Relaxed surfaces of Sc2RhIn (P4/mmm)

Miller indices refer to the conventional cell with roughly a = 3.3 Å, c = 7.5 Å. A slab's termination, or an adsorbate's site, needn't be the most stable one. Unless it was free, the lattice is the bulk crystal's, which may come from another functional.

A (110) slab (4 In, 4 Rh and 8 Sc atoms), relaxed in RPBE:
16
Lattice="4.6188 0 0 0 7.6966 0 0 0 21.8282" pbc="T T F"
In 0 3.848 7.313
Sc 2.309 1.565 7.39
Sc 2.309 6.131 7.39
Rh 0 0 7.698
In 2.309 3.848 9.622
Rh 2.309 0 9.745
Sc 0 1.631 9.744
Sc 0 6.065 9.744
Rh 0 0 12.084
Sc 2.309 1.631 12.084
Sc 2.309 6.065 12.084
In 0 3.848 12.206
Rh 2.309 0 14.131
Sc 0 1.565 14.438
Sc 0 6.131 14.438
In 2.309 3.848 14.515

A (110) slab with O added as an adsorbate (8 In, 1 O, 8 Rh and 16 Sc atoms), relaxed in RPBE with the first 16 atoms held:
33
Lattice="4.6188 7.6966 0 -4.6188 7.6966 0 0 0 21.8282" pbc="T T F"
In 0 3.848 6.063
Sc -2.309 6.131 6.14
Sc 2.309 6.131 6.14
Sc -2.309 9.262 6.14
Sc 2.309 9.262 6.14
In 0 11.545 6.063
Rh 0 0 6.448
Rh 0 7.697 6.448
In -2.309 3.848 8.372
In 2.309 3.848 8.372
Sc 0 1.631 8.494
Sc 0 6.065 8.494
Rh -2.309 7.697 8.495
Rh 2.309 7.697 8.495
Sc 0 9.328 8.494
Sc 0 13.762 8.494
Sc -2.32 6.066 10.845
Sc 2.349 6.057 10.824
Rh -4.601 7.697 10.812
Rh -0.004 7.697 10.784
Sc -2.32 9.327 10.845
Sc 2.349 9.336 10.824
In 0.018 3.849 10.962
In 0.018 11.544 10.962
Rh 2.224 7.697 12.806
Rh -2.03 7.697 12.893
In -2.28 3.85 13.234
Sc 0.047 6.098 13.164
Sc 0.047 9.295 13.164
In -2.28 11.543 13.234
Sc 0.032 1.541 13.35
Sc 0.032 13.852 13.35
O -3.81 7.697 14.247

A (110) slab with O added as an adsorbate (8 In, 1 O, 8 Rh and 16 Sc atoms), relaxed in RPBE with the first 16 atoms held:
33
Lattice="4.6188 7.6966 0 -4.6188 7.6966 0 0 0 21.8282" pbc="T T F"
In 0 3.848 6.063
Sc -2.309 6.131 6.14
Sc 2.309 6.131 6.14
Sc -2.309 9.262 6.14
Sc 2.309 9.262 6.14
In 0 11.545 6.063
Rh 0 0 6.448
Rh 0 7.697 6.448
In -2.309 3.848 8.372
In 2.309 3.848 8.372
Sc 0 1.631 8.494
Sc 0 6.065 8.494
Rh -2.309 7.697 8.495
Rh 2.309 7.697 8.495
Sc 0 9.328 8.494
Sc 0 13.762 8.494
Rh 0 0.005 10.75
Sc -2.281 6.059 10.83
Sc 2.281 6.059 10.83
Sc -2.281 9.342 10.83
Sc 2.281 9.342 10.83
In 0 3.846 10.947
Rh 0 7.7 10.875
In 0 11.558 10.949
Rh -2.562 7.701 12.818
Rh 2.562 7.701 12.818
Sc 0 1.629 13.169
In -2.31 3.853 13.231
In 2.31 3.853 13.231
Sc 0 13.773 13.17
Sc 0 6.142 13.376
Sc 0 9.262 13.377
O 0 7.701 14.465
